Relaxed crystal structures

NiCl2 (R-3m), relaxed in r2SCAN+U+rVV10:
{"group": "R-3m", "cell": {"a": 3.467, "c": 17.231}, "sites": [["Ni", "3a", 0, 0, 0], ["Cl", "6c", 0, 0, 0.2562]]}

NiRuCl6 (R-3), relaxed in r2SCAN+U+rVV10:
{"group": "R-3", "cell": {"a": 5.891, "c": 16.083}, "sites": [["Ni", "3a", 0, 0, 0], ["Ru", "3b", 0, 0, 0.5], ["Cl", "18f", 0.3337, 0.3415, 0.084]]}

NiMoCl6 (R-3), relaxed in r2SCAN+U+rVV10:
{"group": "R-3", "cell": {"a": 5.98, "c": 16.35}, "sites": [["Ni", "3a", 0, 0, 0], ["Mo", "3b", 0, 0, 0.5], ["Cl", "18f", 0.3305, 0.3371, 0.0826]]}

NiRuCl6 (R3), relaxed in r2SCAN+U+rVV10:
{"group": "R3", "cell": {"a": 6.014, "c": 17.045}, "sites": [["Ru", "3a", 0, 0, 0], ["Ni", "3a", 0, 0, 0.3328], ["Cl", "9b", 0.3077, 0.327, 0.0785], ["Cl", "9b", 0.0158, 0.325, 0.9214]]}

NiRuCl6 (P-31c), relaxed in r2SCAN+U+rVV10:
{"group": "P-31c", "cell": {"a": 6.018, "c": 11.314}, "sites": [["Ni", "2a", 0, 0, 0.25], ["Ru", "2c", "1/3", "2/3", 0.25], ["Cl", "12i", 0.3154, 0.3408, 0.3684]]}

NiRuCl6 (C2), relaxed in r2SCAN+U+rVV10:
{"group": "C2", "cell": {"a": 6.01, "b": 10.428, "c": 6.037, "beta": 108.98}, "sites": [["Ni", "2a", 0, 0.3333, 0], ["Ru", "2a", 0, 0.6651, 0], ["Cl", "4c", 0.2207, 0.5026, 0.2371], ["Cl", "4c", 0.7483, 0.3201, 0.2349], ["Cl", "4c", 0.2579, 0.174, 0.2315]]}

NiVCl6 (R3), relaxed in r2SCAN+U:
{"group": "R3", "cell": {"a": 6.086, "c": 17.888}, "sites": [["V", "3a", 0, 0, 0], ["Ni", "3a", 0, 0, 0.3331], ["Cl", "9b", 0.2971, 0.324, 0.0748], ["Cl", "9b", 0.0256, 0.3233, 0.9251]]}

Ni2ZrRuCl12 (P312), relaxed in r2SCAN+U+rVV10:
{"group": "P312", "cell": {"a": 6.095, "c": 11.563}, "sites": [["Ni", "1a", 0, 0, 0], ["Ni", "1b", 0, 0, 0.5], ["Ru", "1c", "1/3", "2/3", 0], ["Zr", "1f", "2/3", "1/3", 0.5], ["Cl", "6l", 0.313, 0.3417, 0.115], ["Cl", "6l", 0.6858, 0.6745, 0.3778]]}

Ni2TiRuCl12 (P312), relaxed in r2SCAN+U+rVV10:
{"group": "P312", "cell": {"a": 6.026, "c": 11.416}, "sites": [["Ni", "1a", 0, 0, 0], ["Ni", "1b", 0, 0, 0.5], ["Ru", "1c", "1/3", "2/3", 0], ["Ti", "1f", "2/3", "1/3", 0.5], ["Cl", "6l", 0.3154, 0.341, 0.1172], ["Cl", "6l", 0.6846, 0.6606, 0.3812]]}

Ni2ZrRuCl12 (P2/c), relaxed in r2SCAN+U+rVV10:
{"group": "P2/c", "cell": {"a": 6.1, "b": 10.565, "c": 11.57, "beta": 89.81}, "sites": [["Ni", "2e", 0, 0.003, 0.25], ["Ni", "2f", 0.5, 0.4955, 0.25], ["Ru", "2e", 0, 0.333, 0.25], ["Zr", "2f", 0.5, 0.8323, 0.25], ["Cl", "4g", 0.1458, 0.1716, 0.3643], ["Cl", "4g", 0.1729, 0.4845, 0.3645], ["Cl", "4g", 0.6862, 0.3415, 0.3663], ["Cl", "4g", 0.6442, 0.6604, 0.3732], ["Cl", "4g", 0.6788, 0.9939, 0.3722], ["Cl", "4g", 0.1668, 0.8447, 0.371]]}

Ni2ZrRuCl12 (Pc), relaxed in r2SCAN+U+rVV10:
{"group": "Pc", "cell": {"a": 17.475, "b": 6.999, "c": 6.046, "beta": 89.43}, "sites": [["Ni", "2a", 0, 0.1251, 0.25], ["Ni", "2a", -0.0003, 0.625, 0.2499], ["Zr", "2a", 0.3372, 0.1754, 0.5803], ["Ru", "2a", 0.6728, 0.1352, 0.9112], ["Cl", "2a", 0.0756, 0.1252, 0.581], ["Cl", "2a", 0.0752, 0.6252, 0.5813], ["Cl", "2a", 0.9247, 0.124, 0.9189], ["Cl", "2a", 0.924, 0.6249, 0.9185], ["Cl", "2a", 0.4166, 0.1134, 0.9122], ["Cl", "2a", 0.2573, 0.1139, 0.2493], ["Cl", "2a", 0.4277, 0.3795, 0.4239], ["Cl", "2a", 0.2479, 0.3807, 0.7399], ["Cl", "2a", 0.7462, 0.1207, 0.2381], ["Cl", "2a", 0.5999, 0.1222, 0.5829], ["Cl", "2a", 0.7525, 0.3503, 0.7636], ["Cl", "2a", 0.5921, 0.3469, 0.0592]]}
